Relaxed structures: Sb(0001) on LiYF4(112) (scheelite structure)

The metal film is strained to fit the substrate, and the learned potential PET-MAD placed it. DFT then relaxed the substrate's upper half and the film's two nearest planes, with the rest of the film rigid.

The interface (48 F, 12 Li, 36 Sb and 12 Y atoms), relaxed in r2SCAN+rVV10:
108
Lattice="-7.2613 0 0 0 -12.9246 0 0 0 31.4002" pbc="T T F"
F -1.198 -12.116 5.5
F -1.198 -5.653 5.5
F -3.721 -7.757 5.834
F -3.721 -1.295 5.834
F -5.635 -11.895 5.938
F -5.635 -5.433 5.938
F -7.106 -8.415 6.214
F -7.106 -1.952 6.214
Li -5.363 -7.232 6.499
Li -5.363 -0.77 6.499
Y -7.234 -10.68 6.705
Li -3.734 -10.655 6.659
F -2.033 -9.696 6.669
Y -1.832 -7.395 6.69
Y -7.234 -4.217 6.705
Li -3.734 -4.193 6.659
F -2.033 -3.234 6.669
Y -1.832 -0.933 6.69
F -5.236 -9.964 7.533
F -5.236 -3.502 7.533
F -3.098 -12.146 7.56
F -3.098 -5.683 7.56
F -0.351 -12.516 7.891
F -0.351 -6.054 7.891
F -5.026 -7.472 8.483
F -5.026 -1.01 8.483
F -0.229 -9.855 8.804
F -2.23 -7.755 8.842
F -0.229 -3.393 8.804
F -2.23 -1.293 8.842
F -3.422 -10.306 9.544
F -3.422 -3.844 9.544
Y -3.631 -12.582 9.683
Li 0 -12.582 9.683
Y -5.446 -9.351 9.684
Li -1.815 -9.351 9.684
Y -3.631 -6.119 9.683
Li 0 -6.119 9.683
Y -5.446 -2.888 9.684
Li -1.815 -2.888 9.684
F -5.654 -11.617 9.788
F -5.654 -5.156 9.801
F -6.862 -7.724 10.525
F -6.837 -1.243 10.53
F -1.591 -12.086 10.583
F -1.594 -5.63 10.578
F -4.064 -7.996 10.892
F -4.035 -1.54 10.863
F -1.494 -9.441 11.498
F -1.433 -2.984 11.473
F -3.862 -11.955 11.829
F -6.001 -9.804 11.807
F -3.853 -5.507 11.842
F -5.965 -3.321 11.809
Y -1.88 -11.281 12.701
Y -0.004 -8.089 12.675
F -7.049 -5.792 12.695
Li -5.359 -4.818 12.704
Y -1.853 -4.797 12.683
Y -7.226 -1.609 12.676
F -7.082 -12.23 12.765
Li -5.353 -11.282 12.751
Li -3.676 -1.749 12.793
Li -3.726 -8.259 12.871
F -1.99 -7.066 13.138
F -1.99 -0.654 13.062
F -3.451 -3.531 13.39
F -5.299 -1.166 13.435
F -3.483 -10.059 13.476
F -5.375 -7.779 13.567
F -0.674 -9.8 13.899
F -0.582 -3.358 13.864
Sb -2.411 -12.623 16.523
Sb -6.026 -10.526 16.51
Sb -2.457 -8.344 16.532
Sb -6.059 -6.17 16.559
Sb -2.411 -4.119 16.572
Sb -6.104 -1.914 16.556
Sb -7.261 -8.367 18.045
Sb -3.625 -1.894 18.021
Sb -7.248 -12.648 18.09
Sb -3.624 -10.502 18.091
Sb -3.637 -6.225 18.136
Sb 0 -4.058 18.146
Sb -4.774 -12.668 20.516
Sb -1.143 -10.513 20.516
Sb -4.774 -8.359 20.516
Sb -1.143 -6.205 20.516
Sb -4.774 -4.051 20.516
Sb -1.143 -1.897 20.516
Sb -2.353 -12.668 22.026
Sb -5.984 -10.513 22.026
Sb -2.353 -8.359 22.026
Sb -5.984 -6.205 22.026
Sb -2.353 -4.051 22.026
Sb -5.984 -1.897 22.026
Sb -7.194 -12.668 24.297
Sb -3.564 -10.514 24.297
Sb -7.194 -8.359 24.297
Sb -3.564 -6.205 24.297
Sb -7.194 -4.051 24.297
Sb -3.564 -1.897 24.297
Sb -4.774 -12.668 25.808
Sb -1.143 -10.513 25.808
Sb -4.774 -8.359 25.808
Sb -1.143 -6.205 25.808
Sb -4.774 -4.051 25.808
Sb -1.143 -1.897 25.808

The substrate's slab alone (48 F, 12 Li and 12 Y atoms), relaxed in r2SCAN+rVV10:
72
Lattice="-7.2613 0 0 0 -12.9246 0 0 0 31.4002" pbc="T T F"
F -1.198 -12.116 5.5
F -1.198 -5.653 5.5
F -3.721 -7.757 5.834
F -3.721 -1.295 5.834
F -5.635 -11.895 5.938
F -5.635 -5.433 5.938
F -7.106 -8.415 6.214
F -7.106 -1.952 6.214
Li -5.363 -7.232 6.499
Li -5.363 -0.77 6.499
Y -7.234 -10.68 6.705
Li -3.734 -10.655 6.659
F -2.033 -9.696 6.669
Y -1.832 -7.395 6.69
Y -7.234 -4.217 6.705
Li -3.734 -4.193 6.659
F -2.033 -3.234 6.669
Y -1.832 -0.933 6.69
F -5.236 -9.964 7.533
F -5.236 -3.502 7.533
F -3.098 -12.146 7.56
F -3.098 -5.683 7.56
F -0.351 -12.516 7.891
F -0.351 -6.054 7.891
F -5.026 -7.472 8.483
F -5.026 -1.01 8.483
F -0.229 -9.855 8.804
F -2.23 -7.755 8.842
F -0.229 -3.393 8.804
F -2.23 -1.293 8.842
F -3.422 -10.306 9.544
F -3.422 -3.844 9.544
Y -3.631 -12.582 9.683
Li 0 -12.582 9.683
Y -5.446 -9.351 9.684
Li -1.815 -9.351 9.684
Y -3.631 -6.119 9.683
Li 0 -6.119 9.683
Y -5.446 -2.888 9.684
Li -1.815 -2.888 9.684
F -5.655 -11.627 9.823
F -5.655 -5.164 9.823
F -6.85 -7.717 10.524
F -6.85 -1.254 10.524
F -1.588 -12.08 10.564
F -1.588 -5.618 10.564
F -4.053 -7.998 10.885
F -4.053 -1.536 10.885
F -1.47 -9.419 11.475
F -1.47 -2.957 11.475
F -3.844 -11.97 11.833
F -5.983 -9.789 11.805
F -3.844 -5.508 11.833
F -5.983 -3.327 11.805
F -7.048 -12.238 12.699
Li -5.346 -11.278 12.708
Y -1.847 -11.256 12.662
Y -7.251 -8.078 12.675
F -7.048 -5.776 12.699
Li -5.346 -4.816 12.708
Y -1.847 -4.794 12.662
Y -7.251 -1.615 12.675
Li -3.722 -8.241 12.865
Li -3.722 -1.779 12.865
F -1.977 -7.059 13.152
F -1.977 -0.597 13.152
F -3.449 -10.043 13.43
F -3.449 -3.58 13.43
F -5.363 -7.718 13.534
F -5.363 -1.256 13.534
F -0.623 -9.819 13.866
F -0.623 -3.357 13.866

The strained film alone (36 Sb atoms), relaxed in r2SCAN+rVV10:
36
Lattice="-7.2613 0 0 0 -12.9246 0 0 0 31.4002" pbc="T T F"
Sb -2.519 -12.671 15.476
Sb -6.15 -10.517 15.476
Sb -2.519 -8.363 15.476
Sb -6.15 -6.209 15.476
Sb -2.519 -4.055 15.476
Sb -6.15 -1.901 15.476
Sb -0.085 -12.671 17.018
Sb -3.716 -10.517 17.018
Sb -0.085 -8.363 17.018
Sb -3.716 -6.208 17.018
Sb -0.085 -4.054 17.018
Sb -3.716 -1.9 17.018
Sb -4.87 -12.673 19.403
Sb -1.239 -10.519 19.403
Sb -4.87 -8.365 19.403
Sb -1.239 -6.211 19.403
Sb -4.87 -4.057 19.403
Sb -1.239 -1.902 19.403
Sb -2.449 -12.673 20.913
Sb -6.08 -10.519 20.913
Sb -2.449 -8.365 20.913
Sb -6.08 -6.211 20.913
Sb -2.449 -4.057 20.913
Sb -6.08 -1.902 20.913
Sb -0.029 -12.673 23.184
Sb -3.659 -10.519 23.184
Sb -0.029 -8.365 23.184
Sb -3.659 -6.211 23.184
Sb -0.029 -4.057 23.184
Sb -3.659 -1.902 23.184
Sb -4.87 -12.673 24.694
Sb -1.239 -10.519 24.694
Sb -4.87 -8.365 24.694
Sb -1.239 -6.211 24.694
Sb -4.87 -4.057 24.694
Sb -1.239 -1.902 24.694
